Relaxed structures: Fm-3m Au(111) on P63/m Si3N4(10-10)

6 cells of Au(111) on 2 of Si3N4(10-10), with [10-1] along [0001]; the film is strained by +0.6% and −0.2% in the plane and −0.3% along its normal. The learned potential PET-MAD placed the film on the substrate, for up to three pairs of terminations. DFT then relaxed up to 6 Å on each side of the interface, with the rest of the substrate held and the rest of the film rigid, and the same atoms of each slab alone.

The interface (Au30N48Si36), relaxed in r2SCAN+rVV10:
114
Lattice="2.9027 0 0 0 15.1942 0 0 0 43.2" pbc="T T F"
N 2.179 3.792 6.821
N 2.179 11.389 6.821
N 2.175 6.566 6.939
N 2.175 14.164 6.939
Si 0.724 7.366 7
Si 0.724 14.963 7
N 0.725 1.39 7.122
N 0.725 8.987 7.122
Si 2.177 2.332 7.527
Si 2.177 9.929 7.527
Si 2.178 5.009 7.894
Si 2.178 12.606 7.894
N 0.726 5.274 8.85
N 0.726 12.871 8.85
N 2.177 2.349 9.283
N 2.177 9.946 9.283
Si 0.726 2.409 10.226
Si 0.726 10.006 10.226
Si 0.724 5.399 10.586
Si 0.724 12.996 10.586
N 2.175 6.233 11.028
N 2.175 13.831 11.028
N 0.725 1.015 11.245
N 0.725 8.612 11.245
N 0.725 3.803 11.25
N 0.725 11.4 11.25
Si 2.177 0.215 11.737
Si 2.177 7.812 11.737
Si 0.726 3.583 12.973
Si 0.726 11.18 12.973
N 2.177 0 13.451
N 2.177 2.776 13.472
N 2.177 7.597 13.451
N 2.177 10.373 13.472
N 0.726 5.169 13.673
N 0.726 12.766 13.673
Si 2.177 6.005 14.122
Si 2.177 13.602 14.122
Si 2.177 1.377 14.495
Si 2.177 8.974 14.495
N 0.726 1.406 15.444
N 0.726 9.003 15.444
N 2.177 6.191 15.845
N 2.177 13.788 15.845
Si 0.726 6.22 16.794
Si 0.726 13.817 16.794
Si 0.726 1.592 17.167
Si 0.726 9.189 17.167
N 2.177 2.428 17.616
N 2.177 10.025 17.616
N 0.726 0 17.838
N 0.726 4.821 17.817
N 0.726 7.597 17.838
N 0.726 12.418 17.817
Si 2.177 4.014 18.316
Si 2.177 11.611 18.316
Si 0.726 7.382 19.552
Si 0.726 14.979 19.552
N 2.183 3.818 20.027
N 2.171 11.415 20.027
N 2.177 6.58 20.074
N 2.177 14.176 20.074
N 0.74 1.386 20.2
N 0.712 8.982 20.201
Si 2.193 2.213 20.659
Si 2.162 9.81 20.66
Si 2.183 5.176 21.109
Si 2.171 12.773 21.109
N 0.732 5.197 22.073
N 0.719 12.794 22.073
N 2.209 2.397 22.362
N 2.147 9.993 22.363
Si 0.758 2.395 23.31
Si 0.695 9.992 23.31
Si 0.743 5.171 23.831
Si 0.71 12.768 23.831
N 0.758 0.807 24.051
N 0.696 8.404 24.05
N 2.193 6.039 24.314
N 2.163 13.636 24.314
N 0.778 3.618 24.455
N 0.675 11.216 24.455
Si 2.206 0.117 24.642
Si 2.15 7.715 24.642
Au 1.053 3.283 26.613
Au 0.402 10.881 26.614
Au 2.633 0.762 26.918
Au 1.726 8.359 26.919
Au 2.66 5.77 26.973
Au 1.695 13.368 26.974
Au 1.321 1.666 29.202
Au 2.805 4.094 29.154
Au 0.137 9.264 29.202
Au 1.557 11.691 29.154
Au 1.357 6.667 29.275
Au 0.099 14.264 29.275
Au 0.004 2.452 31.557
Au 1.455 4.984 31.557
Au 0.004 7.516 31.557
Au 1.455 10.049 31.557
Au 0.004 12.581 31.557
Au 1.455 15.114 31.557
Au 0.005 0.763 33.92
Au 1.456 3.296 33.92
Au 0.005 5.828 33.92
Au 1.456 8.361 33.92
Au 0.005 10.893 33.92
Au 1.456 13.425 33.92
Au 1.459 1.613 36.339
Au 0.007 4.145 36.339
Au 1.459 6.678 36.339
Au 0.007 9.21 36.339
Au 1.459 11.742 36.339
Au 0.007 14.275 36.339

The strained slab of Fm-3m Au(111) alone (Au30), relaxed in r2SCAN+rVV10:
30
Lattice="2.9027 0 0 0 15.1942 0 0 0 23.04" pbc="T T F"
Au 0.007 0.788 6.813
Au 1.46 3.32 6.812
Au 0.01 5.852 6.812
Au 1.461 8.384 6.813
Au 0.007 10.916 6.814
Au 1.459 13.449 6.814
Au 1.457 1.641 9.188
Au 0.006 4.173 9.187
Au 1.459 6.705 9.188
Au 0.008 9.237 9.188
Au 1.458 11.77 9.188
Au 0.006 14.303 9.188
Au 0.007 2.479 11.53
Au 1.458 5.012 11.53
Au 0.007 7.544 11.53
Au 1.458 10.076 11.53
Au 0.007 12.609 11.53
Au 1.458 15.141 11.53
Au 0.008 0.791 13.893
Au 1.459 3.324 13.893
Au 0.008 5.856 13.893
Au 1.459 8.388 13.893
Au 0.008 10.921 13.893
Au 1.459 13.453 13.893
Au 1.462 1.641 16.312
Au 0.01 4.173 16.312
Au 1.462 6.705 16.312
Au 0.01 9.238 16.312
Au 1.462 11.77 16.312
Au 0.01 14.303 16.312
